Relaxed surfaces of NdCuO3 (Pnma)

Miller indices refer to the conventional cell with roughly a = 5.5 Å, b = 7.7 Å, c = 5.4 Å. A slab's termination, or an adsorbate's site, needn't be the most stable one. Unless it was free, the lattice is the bulk crystal's, which may come from another functional.

A (121) slab with O added as an adsorbate (16 Cu, 16 Nd and 49 O atoms, net moment 0.8 μB), relaxed in RPBE with the first 40 atoms held:
81
Lattice="7.8859 0 0 -0.2947 11.0817 0 0 0 26.2492" pbc="T T F"
O 3.921 1.692 6.645
O -0.095 3.656 6.626
O 4.034 7.198 6.71
O -0.153 9.226 6.722
O 2.008 5.266 7.007
Nd 1.999 2.831 7.488
Cu 0.097 5.294 7.529
Cu 4.18 0.049 7.572
Nd 5.825 2.786 7.593
Cu 3.873 5.585 7.627
Cu -0.016 10.832 7.617
O 6.125 0.387 7.721
Nd 2.129 8.199 7.745
Nd 6.021 8.024 7.824
O 1.97 10.588 7.765
O 5.998 5.412 7.949
O 0.256 6.91 8.468
O 3.746 3.973 8.597
O 4.238 9.522 8.567
O 0.562 1.345 8.657
O 3.453 6.792 9.333
O 0.477 4.186 9.447
O 7.507 9.737 9.439
O 3.881 1.148 9.502
O 6.079 2.68 9.953
Nd 5.961 0.077 10.206
Nd 1.914 0.05 10.308
O 5.941 7.669 10.295
Cu 0.182 2.653 10.491
Cu 4.135 2.693 10.515
Nd 6.373 5.29 10.471
Cu -0.018 8.192 10.474
Cu 3.934 8.215 10.462
O 1.928 8.713 10.481
Nd 2.262 5.239 10.696
O 2.166 2.684 10.978
O 4.39 4.336 11.43
O 7.776 1.053 11.466
O 0.394 6.603 11.494
O 4.386 9.683 11.585
O 7.618 3.947 12.14
O 3.696 7.048 12.2
O 4.483 1.545 12.309
O 7.608 9.332 12.332
O 1.951 10.979 12.787
Nd 1.86 8.415 13.02
O 2.187 4.955 13.225
Cu 4.108 5.457 13.246
Nd 5.615 8.36 13.245
Cu 3.896 11.013 13.245
Cu 0.149 5.447 13.253
Cu -0.035 10.962 13.283
O 6.013 5.982 13.362
Nd 2.491 2.535 13.459
Nd 6.333 2.5 13.55
O 5.848 11.009 13.779
O 0.53 1.424 14.326
O 4.492 3.903 14.316
O 0.595 6.922 14.348
O 3.597 9.512 14.326
O 7.698 4.235 15.007
O 3.839 6.769 15.089
O 0.207 9.788 15.206
O 3.852 1.256 15.282
O 5.945 8.234 15.754
O 2.1 3.261 15.884
Nd 5.905 5.637 15.87
Nd 1.942 5.628 15.964
O 6.275 2.245 16.076
Cu 0.263 2.722 16.122
Cu 0.084 8.114 16.077
Nd 5.923 10.904 16.126
Cu 4.046 2.929 16.167
Cu 3.968 8.312 16.162
Nd 2.103 10.723 16.291
O 2.04 8.258 16.595
O 4.182 4.549 17.021
O -0.042 6.497 16.991
O 4.116 9.923 17.144
O 0.941 1.428 17.425
O 0.284 0.219 17.654

A (121) slab with O added as an adsorbate (16 Cu, 16 Nd and 49 O atoms, net moment 1.5 μB), relaxed in RPBE with the first 40 atoms held:
81
Lattice="7.8859 0 0 -0.2947 11.0817 0 0 0 26.2492" pbc="T T F"
O 3.921 1.692 6.645
O -0.095 3.656 6.626
O 4.034 7.198 6.71
O -0.153 9.226 6.722
O 2.008 5.266 7.007
Nd 1.999 2.831 7.488
Cu 0.097 5.294 7.529
Cu 4.18 0.049 7.572
Nd 5.825 2.786 7.593
Cu 3.873 5.585 7.627
Cu -0.016 10.832 7.617
O 6.125 0.387 7.721
Nd 2.129 8.199 7.745
Nd 6.021 8.024 7.824
O 1.97 10.588 7.765
O 5.998 5.412 7.949
O 0.256 6.91 8.468
O 3.746 3.973 8.597
O 4.238 9.522 8.567
O 0.562 1.345 8.657
O 3.453 6.792 9.333
O 0.477 4.186 9.447
O 7.507 9.737 9.439
O 3.881 1.148 9.502
O 6.079 2.68 9.953
Nd 5.961 0.077 10.206
Nd 1.914 0.05 10.308
O 5.941 7.669 10.295
Cu 0.182 2.653 10.491
Cu 4.135 2.693 10.515
Nd 6.373 5.29 10.471
Cu -0.018 8.192 10.474
Cu 3.934 8.215 10.462
O 1.928 8.713 10.481
Nd 2.262 5.239 10.696
O 2.166 2.684 10.978
O 4.39 4.336 11.43
O 7.776 1.053 11.466
O 0.394 6.603 11.494
O 4.386 9.683 11.585
O 7.584 3.935 12.166
O 4.5 1.482 12.273
O 3.682 6.999 12.313
O 7.582 9.293 12.296
O 1.898 10.921 12.759
Nd 1.805 8.386 13.055
Nd 5.604 8.352 13.242
Cu -0.033 10.933 13.222
O 2.182 4.897 13.326
Cu 0.165 5.402 13.266
Cu 4.117 5.412 13.318
Cu 3.914 10.952 13.254
Nd 2.485 2.491 13.441
O 6.023 5.97 13.463
Nd 6.317 2.449 13.565
O 5.949 10.917 13.792
O 0.527 1.397 14.249
O 3.623 9.392 14.291
O 4.513 3.917 14.426
O 0.596 6.803 14.436
O 3.841 1.112 14.944
O 0.412 9.605 15.133
O 7.777 4.038 15.224
O 3.871 6.573 15.613
O 6 8.189 15.798
Nd 6.092 5.68 15.853
O 6.151 2.041 16.027
Nd 1.885 5.359 15.985
O 2.244 2.958 16.069
Cu 0.261 2.416 16.198
Cu 4.203 2.567 16.151
Cu 0.297 8.038 16.16
Nd 2.144 10.764 16.242
Nd 6.227 10.758 16.152
Cu 4.028 8.282 16.33
O 2.117 8.407 16.816
O 0.516 0.784 17.116
O 0.094 6.412 17.067
O 4.239 9.969 17.121
O 4.692 3.93 17.493
O 3.796 4.817 17.889

A (121) slab with O2H added as an adsorbate (16 Cu, 1 H, 16 Nd and 50 O atoms, net moment 0.4 μB), relaxed in RPBE with the first 40 atoms held:
83
Lattice="7.8859 0 0 -0.2947 11.0817 0 0 0 26.2492" pbc="T T F"
O 3.921 1.692 6.645
O -0.095 3.656 6.626
O 4.034 7.198 6.71
O -0.153 9.226 6.722
O 2.008 5.266 7.007
Nd 1.999 2.831 7.488
Cu 0.097 5.294 7.529
Cu 4.18 0.049 7.572
Nd 5.825 2.786 7.593
Cu 3.873 5.585 7.627
Cu -0.016 10.832 7.617
O 6.125 0.387 7.721
Nd 2.129 8.199 7.745
Nd 6.021 8.024 7.824
O 1.97 10.588 7.765
O 5.998 5.412 7.949
O 0.256 6.91 8.468
O 3.746 3.973 8.597
O 4.238 9.522 8.567
O 0.562 1.345 8.657
O 3.453 6.792 9.333
O 0.477 4.186 9.447
O 7.507 9.737 9.439
O 3.881 1.148 9.502
O 6.079 2.68 9.953
Nd 5.961 0.077 10.206
Nd 1.914 0.05 10.308
O 5.941 7.669 10.295
Cu 0.182 2.653 10.491
Cu 4.135 2.693 10.515
Nd 6.373 5.29 10.471
Cu -0.018 8.192 10.474
Cu 3.934 8.215 10.462
O 1.928 8.713 10.481
Nd 2.262 5.239 10.696
O 2.166 2.684 10.978
O 4.39 4.336 11.43
O 7.776 1.053 11.466
O 0.394 6.603 11.494
O 4.386 9.683 11.585
O 7.567 3.947 12.187
O 4.536 1.464 12.253
O 7.577 9.281 12.309
O 3.688 6.987 12.359
O 1.894 10.935 12.739
Nd 1.809 8.402 13.049
Cu -0.02 10.929 13.209
Cu 3.934 10.942 13.236
Cu 0.122 5.411 13.301
Cu 4.13 5.391 13.336
Nd 5.588 8.352 13.276
Nd 2.507 2.46 13.419
O 2.184 4.882 13.364
Nd 6.326 2.432 13.607
O 6.01 5.978 13.553
O 6.001 10.886 13.814
O 0.553 1.373 14.254
O 3.617 9.4 14.28
O 4.479 3.906 14.45
O 0.616 6.814 14.49
O 3.923 1.121 14.888
O 0.577 9.521 15.168
O 7.755 4.004 15.254
O 5.866 8.211 15.837
Nd 1.978 5.194 15.904
Nd 6.157 5.744 15.972
O 3.877 6.533 16
O 6.185 1.976 16.052
O 2.254 2.833 16.071
Cu 0.253 2.38 16.227
Cu 4.274 2.521 16.157
Cu 0.678 7.948 16.163
Nd 6.305 10.676 16.167
Nd 2.201 10.844 16.239
Cu 4.046 8.312 16.494
O 0.536 0.75 17.138
O 0.338 6.379 17.084
O 2.221 8.586 17.081
O 4.292 10.055 17.155
O 4.411 3.988 17.454
O 6.506 4.429 18.418
O 5.097 3.771 18.606
H 6.503 5.048 19.177

A (121) slab with O2H added as an adsorbate (16 Cu, 1 H, 16 Nd and 50 O atoms, net moment 0.3 μB), relaxed in RPBE with the first 40 atoms held:
83
Lattice="7.8859 0 0 -0.2947 11.0817 0 0 0 26.2492" pbc="T T F"
O 3.921 1.692 6.645
O -0.095 3.656 6.626
O 4.034 7.198 6.71
O -0.153 9.226 6.722
O 2.008 5.266 7.007
Nd 1.999 2.831 7.488
Cu 0.097 5.294 7.529
Cu 4.18 0.049 7.572
Nd 5.825 2.786 7.593
Cu 3.873 5.585 7.627
Cu -0.016 10.832 7.617
O 6.125 0.387 7.721
Nd 2.129 8.199 7.745
Nd 6.021 8.024 7.824
O 1.97 10.588 7.765
O 5.998 5.412 7.949
O 0.256 6.91 8.468
O 3.746 3.973 8.597
O 4.238 9.522 8.567
O 0.562 1.345 8.657
O 3.453 6.792 9.333
O 0.477 4.186 9.447
O 7.507 9.737 9.439
O 3.881 1.148 9.502
O 6.079 2.68 9.953
Nd 5.961 0.077 10.206
Nd 1.914 0.05 10.308
O 5.941 7.669 10.295
Cu 0.182 2.653 10.491
Cu 4.135 2.693 10.515
Nd 6.373 5.29 10.471
Cu -0.018 8.192 10.474
Cu 3.934 8.215 10.462
O 1.928 8.713 10.481
Nd 2.262 5.239 10.696
O 2.166 2.684 10.978
O 4.39 4.336 11.43
O 7.776 1.053 11.466
O 0.394 6.603 11.494
O 4.386 9.683 11.585
O 7.581 3.937 12.174
O 4.514 1.475 12.264
O 3.681 6.995 12.328
O 7.581 9.287 12.3
O 1.896 10.924 12.751
Nd 1.8 8.382 13.059
Nd 5.592 8.356 13.25
Cu -0.025 10.93 13.218
Cu 3.916 10.948 13.243
O 2.179 4.892 13.325
Cu 0.157 5.401 13.284
Cu 4.121 5.405 13.321
Nd 2.497 2.489 13.434
O 6.022 5.976 13.482
Nd 6.322 2.439 13.578
O 5.971 10.902 13.798
O 0.544 1.386 14.255
O 3.61 9.399 14.284
O 4.508 3.912 14.421
O 0.597 6.798 14.474
O 3.878 1.119 14.92
O 0.477 9.561 15.146
O 7.773 4.021 15.247
O 3.866 6.556 15.731
O 5.924 8.208 15.799
Nd 6.114 5.72 15.871
O 6.167 2.006 16.027
Nd 1.919 5.291 16.007
O 2.26 2.908 16.073
Cu 0.257 2.393 16.207
Cu 4.234 2.539 16.157
Cu 0.446 8.002 16.177
Nd 6.258 10.716 16.153
Nd 2.167 10.798 16.229
Cu 4.032 8.291 16.382
O 2.169 8.487 16.928
O 0.523 0.766 17.129
O 0.159 6.402 17.09
O 4.257 10.003 17.13
O 4.741 3.992 17.408
O 2.831 5.025 18.518
O 4.18 4.089 18.608
H 2.272 4.49 19.118

A (121) slab with O2H added as an adsorbate (16 Cu, 1 H, 16 Nd and 50 O atoms, net moment 0.4 μB), relaxed in RPBE with the first 40 atoms held:
83
Lattice="7.8859 0 0 -0.2947 11.0817 0 0 0 26.2492" pbc="T T F"
O 3.921 1.692 6.645
O -0.095 3.656 6.626
O 4.034 7.198 6.71
O -0.153 9.226 6.722
O 2.008 5.266 7.007
Nd 1.999 2.831 7.488
Cu 0.097 5.294 7.529
Cu 4.18 0.049 7.572
Nd 5.825 2.786 7.593
Cu 3.873 5.585 7.627
Cu -0.016 10.832 7.617
O 6.125 0.387 7.721
Nd 2.129 8.199 7.745
Nd 6.021 8.024 7.824
O 1.97 10.588 7.765
O 5.998 5.412 7.949
O 0.256 6.91 8.468
O 3.746 3.973 8.597
O 4.238 9.522 8.567
O 0.562 1.345 8.657
O 3.453 6.792 9.333
O 0.477 4.186 9.447
O 7.507 9.737 9.439
O 3.881 1.148 9.502
O 6.079 2.68 9.953
Nd 5.961 0.077 10.206
Nd 1.914 0.05 10.308
O 5.941 7.669 10.295
Cu 0.182 2.653 10.491
Cu 4.135 2.693 10.515
Nd 6.373 5.29 10.471
Cu -0.018 8.192 10.474
Cu 3.934 8.215 10.462
O 1.928 8.713 10.481
Nd 2.262 5.239 10.696
O 2.166 2.684 10.978
O 4.39 4.336 11.43
O 7.776 1.053 11.466
O 0.394 6.603 11.494
O 4.386 9.683 11.585
O 7.565 3.933 12.195
O 4.539 1.463 12.25
O 7.572 9.277 12.315
O 3.685 6.981 12.359
O 1.883 10.936 12.735
Nd 1.803 8.399 13.055
Cu -0.032 10.931 13.202
Cu 3.934 10.94 13.23
Cu 0.14 5.394 13.31
Cu 4.132 5.384 13.341
Nd 5.581 8.349 13.267
Nd 2.491 2.445 13.408
O 2.188 4.872 13.371
O 6.02 5.973 13.543
Nd 6.306 2.44 13.636
O 6.001 10.894 13.821
O 0.524 1.372 14.249
O 3.617 9.398 14.273
O 4.472 3.898 14.464
O 0.626 6.796 14.508
O 3.932 1.108 14.871
O 0.62 9.502 15.184
O 7.766 3.997 15.267
O 5.893 8.228 15.814
Nd 2.05 5.163 15.945
Nd 6.237 5.802 15.941
O 2.219 2.788 16.002
O 3.935 6.516 16
O 6.167 1.999 16.172
Cu 0.271 2.363 16.211
Cu 4.187 2.508 16.157
Cu 0.749 7.925 16.168
Nd 6.334 10.662 16.166
Nd 2.237 10.821 16.254
Cu 4.087 8.298 16.496
O 0.557 0.744 17.132
O 0.401 6.361 17.089
O 2.273 8.567 17.095
O 4.327 10.044 17.147
O 4.051 3.75 17.615
H 6.267 2.722 17.933
O 5.273 4.34 17.995
O 6.105 3.357 18.689

A (121) slab (16 Cu, 16 Nd and 48 O atoms, net moment 0.7 μB), relaxed in RPBE with the first 40 atoms held:
80
Lattice="7.8859 0 0 -0.2947 11.0817 0 0 0 26.2492" pbc="T T F"
O 3.921 1.692 6.645
O -0.095 3.656 6.626
O 4.034 7.198 6.71
O -0.153 9.226 6.722
O 2.008 5.266 7.007
Nd 1.999 2.831 7.488
Cu 0.097 5.294 7.529
Cu 4.18 0.049 7.572
Nd 5.825 2.786 7.593
Cu 3.873 5.585 7.627
Cu -0.016 10.832 7.617
O 6.125 0.387 7.721
Nd 2.129 8.199 7.745
Nd 6.021 8.024 7.824
O 1.97 10.588 7.765
O 5.998 5.412 7.949
O 0.256 6.91 8.468
O 3.746 3.973 8.597
O 4.238 9.522 8.567
O 0.562 1.345 8.657
O 3.453 6.792 9.333
O 0.477 4.186 9.447
O 7.507 9.737 9.439
O 3.881 1.148 9.502
O 6.079 2.68 9.953
Nd 5.961 0.077 10.206
Nd 1.914 0.05 10.308
O 5.941 7.669 10.295
Cu 0.182 2.653 10.491
Cu 4.135 2.693 10.515
Nd 6.373 5.29 10.471
Cu -0.018 8.192 10.474
Cu 3.934 8.215 10.462
O 1.928 8.713 10.481
Nd 2.262 5.239 10.696
O 2.166 2.684 10.978
O 4.39 4.336 11.43
O 7.776 1.053 11.466
O 0.394 6.603 11.494
O 4.386 9.683 11.585
O 7.592 3.941 12.156
O 4.5 1.49 12.271
O 3.701 7.025 12.253
O 7.591 9.287 12.313
O 1.924 10.941 12.769
Nd 1.831 8.389 13.052
Cu -0.039 10.933 13.23
O 2.164 4.912 13.266
Cu 0.16 5.409 13.286
Cu 4.113 5.432 13.272
Nd 5.61 8.335 13.271
Cu 3.915 10.972 13.253
Nd 2.476 2.493 13.436
O 6.043 5.954 13.448
Nd 6.318 2.462 13.536
O 5.908 10.943 13.789
O 0.511 1.395 14.246
O 4.474 3.884 14.306
O 3.622 9.436 14.297
O 0.646 6.832 14.418
O 3.835 1.192 15.074
O 0.353 9.649 15.146
O 7.749 4.1 15.172
O 3.847 6.705 15.298
O 5.989 8.21 15.795
Nd 5.968 5.598 15.926
O 6.157 2.151 16.021
O 2.132 3.027 15.984
Nd 1.968 5.417 15.999
Cu 4.122 2.785 16.121
Cu 0.227 8.036 16.117
Cu 0.217 2.489 16.169
Cu 4.004 8.329 16.221
Nd 6.163 10.835 16.152
Nd 2.103 10.794 16.251
O 2.094 8.364 16.731
O 4.265 4.382 17.029
O 0.069 6.423 17.036
O 0.473 0.848 17.099
O 4.195 9.968 17.12
